Relaxed structures: amorphous Hf52Si28La14Ti6 oxide

A learned potential made each cell by melting and quenching, and DFT then relaxed it at 0 K.

A cell of the glass, with its volume free (Hf18La4O66Si10Ti2), relaxed in r2SCAN+rVV10:
100
Lattice="10.9804 0 0 0 10.9804 0 0 0 10.9804" pbc="T T T"
O 1.483 4.459 0.079
O 3.855 8.927 0.143
Si 1.125 9.82 0.408
O 9.538 3.727 0.467
O 2.739 6.595 0.496
O 2.11 0.09 0.593
O 6.767 2.697 0.805
O 10.585 10.177 0.84
Hf 3.318 4.512 1.033
Ti 6.343 6.562 0.956
Si 3.054 8.014 1.201
Hf 8.741 2.058 1.393
O 10.25 6.043 1.411
O 1.632 8.726 1.601
O 3.789 2.756 1.652
Hf 0.133 4.301 1.658
O 5.002 5.421 1.66
O 7.655 5.554 1.675
Hf 3.704 0.749 1.801
O 8.585 0.192 2.017
O 10.856 2.293 2.24
O 6.36 7.871 2.31
Si 9.76 10.11 2.267
O 4.952 10.227 2.276
O 1.993 4.681 2.678
O 3.779 7.961 2.68
O 9.389 8.635 2.722
La 6.03 3.582 3.006
Si 5.198 8.829 2.96
O 8.301 2.812 3.151
O 2.312 0.349 3.333
La 8.632 6.757 3.504
O 10.757 10.579 3.514
O 4.788 1.531 3.627
O 10.454 4.739 3.672
Hf 0.706 1.43 3.867
La 1.594 9.231 4.276
O 7.51 4.746 4.368
Hf 1.315 4.915 4.569
O 5.374 9.094 4.551
Hf 9.131 3.66 4.931
O 9.892 1.724 5.03
O 1.511 2.916 4.998
O 5.12 4.811 5.004
O 1.689 6.86 4.982
Si 4.829 1.311 5.206
O 6.901 7.187 5.317
O 6.322 1.231 5.792
O 1.072 0.371 5.874
O 4.073 2.59 5.943
Si 5.829 8.261 5.881
O 4.027 0.123 6.047
O 10.945 4.522 6.136
O 8.897 5.74 6.058
Si 4.246 4.152 6.183
Hf 6.843 5.358 6.231
O 2.74 4.814 6.317
O 4.527 7.413 6.361
Hf 10.149 0.379 6.544
O 2.22 9.003 6.608
O 10.252 9.388 6.592
O 7.945 3.453 6.68
Hf 2.651 7.06 6.806
O 6.445 9.113 7.128
Hf 1.225 3.139 7.196
Hf 2.559 10.897 7.343
O 5.178 4.482 7.471
O 10.426 2.276 7.619
Hf 10.142 5.771 7.647
O 0.801 7.114 7.8
La 5.966 0.412 7.851
O 8.444 0.627 7.912
O 2.343 1.762 8.001
O 6.543 6.436 8.055
O 8.985 7.476 8.099
Hf 8.595 2.795 8.441
O 0.934 4.623 8.496
Hf 10.566 8.702 8.496
O 10.776 10.854 8.63
O 3.29 6.273 8.69
O 3.817 10.311 8.801
O 9.097 4.631 8.932
Hf 7.211 8.129 9.042
Ti 5.134 5.692 9.105
O 6.654 2.509 9.153
Si 9.281 0.111 9.305
O 8.831 9.557 9.516
Hf 1.487 6.092 9.788
O 10.537 6.577 9.838
O 6.082 9.686 9.763
O 1.085 8.93 10.001
O 9.05 1.384 10.243
O 5.422 7.047 10.24
O 4.599 4.01 10.274
O 6.844 4.892 10.288
Si 4.574 10.105 10.258
Si 6.163 3.402 10.438
O 7.832 7.311 10.789
Hf 8.976 5.639 10.863
O 4.675 0.559 10.967

A cell of the glass, with its volume free (Hf18La6O67Si9Ti2), relaxed in r2SCAN+rVV10:
102
Lattice="11.0962 0 0 0 11.0962 0 0 0 11.0962" pbc="T T T"
O 6.442 6.897 0.512
Si 0.881 8.793 0.627
Hf 7.389 3.637 0.698
O 4.582 9.091 0.724
La 1.566 0.924 0.906
O 3.973 1.917 0.902
O 1.585 3.347 0.9
O 8.918 5.227 0.872
O 5.615 4.428 1.23
O 9.065 7.716 1.202
O 10.137 1.25 1.295
O 0.152 9.973 1.383
Hf 3.466 3.911 1.518
La 6.895 8.994 1.544
O 0.127 5.9 1.776
O 1.675 7.946 1.893
O 2.843 5.711 2.059
O 2.936 10.823 2.304
Ti 9.407 6.424 2.373
O 8.272 3.264 2.48
Si 1.481 6.383 2.53
Hf 3.459 8.973 2.496
Hf 4.556 1.07 2.737
O 5.066 7.748 2.881
O 5.352 10.249 2.992
O 7.598 6.914 3.218
O 1.046 1.468 3.319
O 3.786 2.98 3.327
O 8.291 9.777 3.283
La 10.18 0.131 3.391
O 6.185 1.918 3.382
Si 6.057 6.889 3.803
O 10.081 7.604 3.76
O 9.667 4.995 3.931
Si 8.719 3.639 3.983
O 5.416 5.465 4.008
O 1.34 6.373 4.12
Hf 5.537 3.533 4.383
O 3.131 8.963 4.501
O 3.955 0.553 4.661
O 9.604 2.459 4.731
Hf 8.487 8.434 4.743
Hf 2.017 1.017 4.913
Hf 5.038 9.731 4.941
O 7.447 3.958 4.958
O 6.394 8.042 5.023
O 1.002 10.444 5.011
Hf 10.794 6.277 5.264
O 9.446 9.925 5.763
O 8.923 6.846 5.996
O 4.56 3.45 6.109
O 5.985 10.765 6.259
O 1.013 1.92 6.415
O 0.235 4.627 6.424
Hf 1.962 9.25 6.406
O 0.347 7.737 6.54
Hf 10.197 2.802 6.666
O 5.219 5.993 6.698
O 4.173 8.864 6.71
Si 4.493 4.608 7.218
Si 9.946 10.487 7.2
O 2.804 11.047 7.16
O 9.52 0.966 7.374
La 7.538 5.7 7.438
O 8.607 3.623 7.495
O 3.076 5.404 7.585
O 0.43 10.353 7.621
Ti 1.464 4.308 7.895
Hf 4.833 10.74 7.859
Hf 4.154 7.336 8.028
O 2.153 8.047 8.165
O 5.079 1.52 8.33
O 2.665 2.957 8.346
O 9.211 9.562 8.345
Hf 1.415 1.173 8.393
O 0.182 3.056 8.544
La 7.353 2.012 8.649
O 5.274 4.158 8.587
Hf 0.201 7.406 8.643
O 6.772 10.649 8.742
O 5.974 6.903 8.916
O 9.386 6.618 8.965
O 0.887 5.584 9.1
O 4.354 9.283 9.197
Si 8.063 10 9.418
O 2.791 0.935 9.822
Hf 4.2 2.459 9.88
O 0.035 0.95 10.003
O 7.288 4.928 10.104
O 3.723 7.086 10.21
O 8.61 0.15 10.354
O 7.762 8.768 10.354
Hf 5.332 5.648 10.476
Si 3.706 8.698 10.542
O 6.238 2.383 10.633
O 9.038 2.679 10.556
O 3.736 4.316 10.617
O 0.152 7.935 10.578
Hf 8.223 6.762 10.654
Si 9.75 1.211 10.844
La 10.975 4.298 10.949
O 2.243 9.34 10.952

A cell of the glass, with its volume free (Hf18La4O66Si10Ti2), relaxed in r2SCAN+rVV10:
100
Lattice="10.8022 0 0 0 10.8022 0 0 0 10.8022" pbc="T T T"
Ti 0.237 8.748 0.406
O 7.117 5.101 0.476
O 3.19 1.939 0.63
Hf 1.985 3.578 0.596
O 2.225 5.656 0.941
Hf 10.178 0.97 0.986
O 9.115 2.723 1.101
O 3.691 7.813 1.335
O 3.201 10.404 1.326
Ti 4.836 1.067 1.402
O 4.795 5.372 1.413
La 7.432 8.868 1.354
O 9.516 9.834 1.467
Si 3.515 6.244 1.78
O 0.676 2.484 1.889
O 5.908 2.468 2.018
O 0.217 7.796 2.142
Si 3.994 9.207 2.081
O 5.483 9.956 2.122
O 8.447 6.796 2.192
Hf 6.666 5.547 2.369
O 0.87 10.671 2.353
O 2.777 3.457 2.651
Hf 2.214 1.304 2.752
O 10.525 5.201 2.804
Si 9.952 6.685 2.825
O 5.937 7.396 2.759
Hf 9.764 3.343 2.988
O 9.507 1.208 3.164
O 7.85 4.039 3.213
O 4.131 1.024 3.35
Hf 10.382 9.477 3.304
O 3.279 6.207 3.457
O 3.797 8.977 3.698
O 8.361 9.579 3.708
O 5.42 4.895 3.921
O 6.707 0.805 4.121
Hf 6.338 2.849 4.068
O 9.846 7.533 4.248
Hf 3.46 4.209 4.297
Hf 4.921 7.23 4.477
Hf 5.115 10.517 4.545
O 1.835 1.536 4.625
O 7.164 6.478 4.916
Hf 8.63 0.71 4.956
O 10.349 3.267 4.992
O 6.067 8.794 5.078
O 10.613 10.241 5.116
O 4.762 2.99 5.304
Hf 8.122 8.356 5.296
O 7.817 2.535 5.455
O 2.424 3.989 6.005
O 1.28 6.906 6.077
Hf 1.033 2.464 6.15
O 3.701 8.172 6.18
O 9.66 5.436 6.296
O 8.214 10.074 6.274
O 5.077 0.273 6.397
Si 6.768 5.966 6.401
O 5.103 6.077 6.458
O 9.824 1.45 6.637
Si 10.625 6.605 6.749
Hf 9.042 3.555 6.765
O 9.67 7.975 6.789
O 7.219 4.54 6.88
Si 2.295 7.864 6.938
Hf 10.686 10.389 7.082
O 7.034 7.428 7.249
O 1.372 0.939 7.523
O 1.496 9.137 7.512
La 4.239 3.74 7.727
O 0.316 3.634 7.763
Si 5.305 0.313 7.979
Hf 4.99 7.761 7.954
O 2.968 6.98 8.206
O 6.896 0.53 8.38
O 0.063 6.574 8.387
O 4.362 1.517 8.527
O 4.716 9.666 8.549
O 9.367 9.905 8.548
Hf 8.846 7.706 8.752
O 9.021 3.207 8.913
O 7.976 6.025 9.141
O 5.968 4.144 9.216
Si 7.998 10.472 9.241
Si 10.605 3.4 9.306
O 2.759 4.348 9.54
O 5.475 6.706 9.537
La 2.486 0.234 9.565
O 7.373 9.001 9.647
Hf 1.643 6.103 9.676
Si 6.583 5.521 9.804
O 0.619 2.216 10.13
O 0.277 4.643 10.304
O 1.626 7.984 10.384
O 8.514 0.582 10.47
O 9.672 7.841 10.532
O 0.486 10.46 10.519
La 7.205 2.623 10.636
O 5.747 0.695 10.794

A cell of the glass, with its volume free (Hf17La6O65Si9Ti2), relaxed in r2SCAN+rVV10:
99
Lattice="10.8566 0 0 0 10.8566 0 0 0 10.8566" pbc="T T T"
O 9.057 6.798 0.009
O 4.772 5.937 0.097
O 7.602 9.996 0.121
O 10.145 10.064 0.103
Hf 6.744 6.125 0.51
O 0.265 1.435 0.604
O 7.826 2.065 0.862
O 2.657 3.914 0.86
O 4.364 8.898 0.854
Hf 3.582 7.113 1.194
O 5.334 0.29 1.267
Hf 9.637 2.664 1.305
La 4.709 2.703 1.469
O 6.447 4.492 1.579
O 1.81 9.715 1.599
Hf 7.351 0.317 1.803
O 9.636 8.495 2.06
Si 1.914 4.294 2.244
O 2.035 5.965 2.217
Hf 0.001 10.086 2.17
O 9.267 0.602 2.442
O 3.03 1.231 2.387
O 0.356 3.892 2.415
O 7.743 6.572 2.424
Hf 3.565 10.15 2.495
O 5.133 6.687 2.599
O 7.281 9.458 2.799
O 3.082 8.061 3.016
Si 8.954 7.451 3.076
O 9.061 3.035 3.256
O 10.192 6.405 3.45
O 2.773 3.624 3.488
Hf 6.502 5.131 3.47
O 5.663 3.27 3.563
O 0.43 0.596 3.712
O 6.9 1.001 3.92
Hf 1.429 7.092 3.888
O 4.99 9.377 3.992
O 0.384 8.828 4.119
Hf 2.178 1.582 4.189
Hf 10.179 4.487 4.265
Ti 4.577 7.509 4.271
Hf 9.521 1.402 4.379
O 2.689 10.489 4.4
Si 5.816 2.054 4.648
O 8.512 8.025 4.594
O 8.075 4.836 4.714
Hf 6.981 9.615 4.718
O 1.173 5.317 4.772
O 4.331 1.488 4.886
O 0.231 2.694 4.945
O 5.205 5.787 4.893
O 3.008 7.165 5.253
O 8.87 10.473 5.376
La 3.281 4.804 5.725
Hf 10.126 8.877 5.708
O 6.284 2.916 5.928
O 5.846 8.175 5.943
O 8.899 2.202 6.239
La 4.028 10.223 6.247
O 2.238 2.029 6.335
O 6.266 10.797 6.264
O 9.898 4.66 6.456
O 10.757 7.169 6.51
Hf 7.74 4.047 6.637
O 0.309 10.106 6.951
O 7.077 5.804 7.338
Si 10.802 5.773 7.312
La 0.127 2.636 7.419
O 4.098 3.506 7.62
O 1.399 5.095 7.579
La 7.987 0.475 7.698
Si 3.07 2.217 7.719
Hf 6.311 7.495 7.819
O 2.263 8.655 7.906
O 4.078 1.019 8.001
O 4.23 6.648 8.019
O 7.956 8.818 8.121
O 7.242 2.839 8.276
Si 0.875 9.442 8.338
Ti 5.581 2.246 8.718
O 9.962 5.691 8.7
Si 3.42 7.863 8.769
O 4.641 8.987 8.774
O 2.001 2.607 8.856
O 9.948 1.143 9.038
O 10.574 8.516 8.954
O 6.135 0.583 9.312
O 1.288 10.644 9.375
La 3.108 4.736 9.541
O 7.588 5.055 9.942
O 4.89 3.121 10.068
Si 9.174 5.355 10.071
O 2.713 7.276 10.114
O 6.635 7.845 10.057
Hf 8.874 8.618 10.057
Si 0.021 0.464 10.189
Hf 5.674 9.77 10.428
O 9.906 4.156 10.835

A cell of the glass, with its volume free (Hf18La4O66Si10Ti2), relaxed in r2SCAN+rVV10:
100
Lattice="10.8339 0 0 0 10.8339 0 0 0 10.8339" pbc="T T T"
Hf 8.491 6.009 0.154
O 9.016 4.117 0.424
O 4.056 10.095 0.421
O 1.531 4.245 0.56
O 10.013 10.062 0.574
O 1.166 8.453 0.791
Ti 5.916 10.794 0.853
O 6.727 5.646 1.096
Hf 1.816 2.319 1.168
Si 9.282 2.694 1.203
Si 5.615 4.464 1.224
O 4.442 7.226 1.176
O 6.304 8.842 1.299
O 4.064 4.757 1.644
La 2.392 6.506 1.576
Hf 8.421 9.046 1.566
Si 0.406 9.643 1.631
O 10.794 2.483 1.697
O 9.205 7.066 1.707
O 7.578 0.076 1.753
O 1.545 10.783 1.945
O 5.103 0.486 2.389
O 5.848 3.308 2.385
O 8.554 2.646 2.677
O 3.048 2.17 2.819
O 10.217 9.141 2.824
Hf 5.453 7.839 2.896
O 3.658 8.805 3.108
Hf 3.279 10.755 3.244
Hf 4.095 3.796 3.548
O 2.524 5.147 3.525
O 7.65 8.082 3.451
La 6.879 1.355 3.728
O 10.697 5.053 3.718
O 5.556 5.95 3.65
Hf 9.545 6.901 3.662
O 0.908 7.21 3.912
O 8.22 5.173 4.031
Si 1.254 5.659 4.355
O 0.308 2.159 4.477
Hf 9.616 3.417 4.487
Si 6.694 5.306 4.644
O 1.862 10.784 4.742
O 5.57 8.462 4.869
O 5.919 3.894 5.01
O 4.438 10.79 4.961
O 7.847 10.379 5.297
O 8.372 2.145 5.39
O 3.441 3.388 5.413
O 9.449 7.877 5.398
Si 0.935 1.058 5.494
Hf 7.496 8.47 5.636
Si 4.632 9.432 5.845
O 1.445 5.483 5.902
O 7.063 6.343 5.876
La 0.893 8.702 5.932
O 10.618 0.018 6.078
O 10.1 3.952 6.39
O 3.424 8.528 6.446
Hf 8.756 0.673 6.711
O 1.565 1.887 6.734
O 4.778 5.957 6.761
Hf 4.632 3.922 6.893
Hf 1.213 3.811 7.045
O 5.791 9.771 6.953
O 6.577 4.353 7.59
O 7.226 1.493 7.74
O 1.473 7.372 7.691
O 7.518 7.99 7.706
Ti 6.554 6.161 7.787
O 2.971 4.639 7.89
Hf 3.357 6.762 7.965
O 9.926 1.658 8.109
O 3.741 0.161 8.377
Hf 5.73 0.35 8.398
O 4.795 2.488 8.395
O 9.988 7.921 8.497
La 8.576 3.486 8.571
O 8.756 10.164 8.554
Si 8.561 8.552 8.835
O 0.427 4.097 8.902
O 5.225 6.894 9.019
O 7.938 5.783 9.082
O 0.874 9.899 9.124
Hf 0.85 7.886 9.524
O 3.099 8.461 9.493
Hf 10.226 0.491 9.685
O 2.167 6.149 9.849
O 6.177 9.803 9.794
Hf 2.658 10.656 9.882
Si 4.802 2.543 10.02
Si 0.959 5.026 10.1
O 1.136 1.206 10.405
O 5.89 1.357 10.384
O 8.239 8.168 10.419
Hf 4.914 8.327 10.432
O 5.505 3.901 10.517
O 10.645 6.153 10.459
O 8.991 1.719 10.747
O 3.428 2.035 10.68

A cell of the glass, with its volume free (Hf18La4O66Si10Ti2), relaxed in r2SCAN+rVV10:
100
Lattice="10.8006 0 0 0 10.8006 0 0 0 10.8006" pbc="T T T"
O 3.154 0.63 0.127
O 7.264 7.515 0.079
Hf 2.138 2.646 0.164
O 4.484 6.001 0.306
Si 9.815 3.937 0.386
Si 0.512 6.927 0.367
O 10.376 8.316 0.44
O 2.17 7.098 0.496
Hf 6.051 9.208 0.495
O 4.096 2.979 0.55
O 8.85 5.3 0.582
O 6.515 4.592 0.829
O 8.654 2.863 0.859
O 0.373 3.511 1.2
O 6.018 0.288 1.347
O 1.369 9.848 1.468
Hf 8.794 7.396 1.579
O 4.225 8.978 1.564
Hf 4.749 4.353 1.74
O 10.734 6.259 1.722
Hf 3.13 0.069 2.084
O 2.053 1.851 2.124
O 6.262 2.628 2.163
O 7.18 8.717 2.162
O 2.88 5.285 2.266
Hf 7.852 4.171 2.399
Hf 3.404 7.364 2.56
Si 5.951 1.135 2.778
O 10.423 0.487 2.938
O 5.213 6.185 3.025
O 8.023 6.192 2.988
Hf 0.313 2.342 3.075
O 9.726 8.217 3.236
O 4.463 0.91 3.296
Hf 0.455 9.497 3.31
O 1.664 7.695 3.372
O 9.496 3.659 3.467
O 4.126 3.738 3.759
Si 2.752 4.618 3.761
Hf 6.4 7.789 3.783
O 6.987 0.731 3.928
O 2.38 10.207 3.938
O 1.286 4.103 3.997
O 6.842 4.058 4.106
O 4.484 8.398 4.139
La 10.591 6.087 4.179
O 3.194 5.842 4.796
O 0.575 1.825 5.027
Hf 5.391 5.014 5.011
O 7.334 9.036 5.098
O 6.424 6.625 5.399
O 0.092 9.844 5.381
O 8.991 0.859 5.495
Hf 3.469 9.581 5.547
Ti 7.35 10.787 5.595
Si 10.576 0.622 5.676
La 8.49 3.3 5.763
O 5.116 10.784 6.046
O 9.303 5.607 6.078
O 1.933 8.199 6.225
O 6.541 4.26 6.61
O 6.897 1.546 6.739
Hf 2.801 6.455 6.734
O 4.545 2.631 7.008
O 4.327 5.118 6.987
O 1.213 5.483 6.955
La 7.893 7.474 7.016
O 4.323 8.159 7.016
Si 5.362 1.219 7.091
O 2.59 10.526 7.1
O 0.023 0.512 7.3
O 10.215 3.365 7.311
Hf 0.596 9.238 7.422
O 10.251 7.664 7.468
O 7.881 9.942 7.464
Si 5.3 3.971 7.601
Hf 10.311 5.385 8.025
O 5.066 0.827 8.649
O 5.967 6.974 8.64
Si 4.619 7.856 8.572
Hf 10.62 1.992 8.692
O 8.356 5.71 8.666
O 3.299 6.813 8.891
Si 8.39 10.542 8.89
Hf 3.135 0.215 8.984
O 8.64 1.373 8.962
O 1.968 1.927 8.987
O 5.832 4.006 9.116
O 9.83 9.848 9.225
O 1.585 9.586 9.299
O 4.626 9.092 9.605
O 10.273 3.802 9.652
O 0.302 6.302 9.717
Hf 6.914 5.742 9.988
O 7.28 10.302 10.066
O 2.377 4.567 10.182
Si 3.039 6.003 10.351
La 6.608 2.018 10.524
O 0.252 1.057 10.606
Ti 0.402 10.059 10.648
